Relaxed structures: Pm-3m ThRh3(100) on Fm-3m TaN(100)

5 cells of ThRh3(100) on 9 of TaN(100), with [02-1] along [011]; the film is strained by +1.7% and +1.7% in the plane and −1.5% along its normal. The learned potential PET-MAD placed the film on the substrate, for up to three pairs of terminations. DFT then relaxed up to 6 Å on each side of the interface, with the rest of the substrate held and the rest of the film rigid, and the same atoms of each slab alone.

The strained slab of Pm-3m ThRh3(100) alone (45 Rh and 15 Th atoms), relaxed in r2SCAN+rVV10:
60
Lattice="9.3095 0 0 0 9.3095 0 0 0 23.04" pbc="T T F"
Rh 6.528 0.274 6.561
Rh 3.733 1.206 6.561
Rh 0.943 2.132 6.56
Rh 7.459 3.069 6.56
Rh 4.668 3.994 6.559
Rh 1.869 4.93 6.559
Rh 8.39 5.86 6.561
Rh 5.596 6.793 6.56
Rh 2.804 7.723 6.56
Rh 0.008 8.653 6.561
Th 8.389 1.207 8.373
Th 2.803 3.07 8.371
Th 6.526 4.931 8.372
Th 0.942 6.793 8.372
Th 4.665 8.655 8.373
Rh 1.873 0.276 8.526
Rh 5.595 2.139 8.525
Rh 0.01 4 8.525
Rh 3.733 5.861 8.524
Rh 7.457 7.723 8.526
Rh 6.527 0.276 10.427
Rh 3.734 1.207 10.427
Rh 0.942 2.138 10.427
Rh 7.458 3.069 10.427
Rh 4.665 4 10.428
Rh 1.872 4.93 10.428
Rh 8.389 5.862 10.427
Rh 5.596 6.793 10.427
Rh 2.803 7.724 10.427
Rh 0.01 8.654 10.426
Rh 1.872 0.277 12.415
Th 8.389 1.208 12.424
Rh 5.595 2.139 12.415
Th 2.804 3.069 12.424
Rh 0.01 4.001 12.415
Th 6.528 4.931 12.424
Rh 3.733 5.862 12.415
Th 0.942 6.793 12.424
Rh 7.457 7.724 12.415
Th 4.666 8.655 12.424
Rh 6.53 0.274 14.462
Rh 3.729 1.207 14.46
Rh 0.944 2.136 14.462
Rh 7.453 3.069 14.46
Rh 4.668 3.998 14.462
Rh 1.867 4.931 14.46
Rh 8.392 5.86 14.462
Rh 5.591 6.793 14.46
Rh 2.806 7.722 14.462
Rh 0.005 8.655 14.46
Rh 1.874 0.269 16.279
Rh 5.598 2.131 16.279
Rh 0.012 3.993 16.279
Rh 3.736 5.855 16.279
Rh 7.46 7.717 16.279
Th 8.392 1.209 16.449
Th 2.806 3.071 16.449
Th 6.53 4.933 16.449
Th 0.944 6.795 16.449
Th 4.668 8.656 16.449
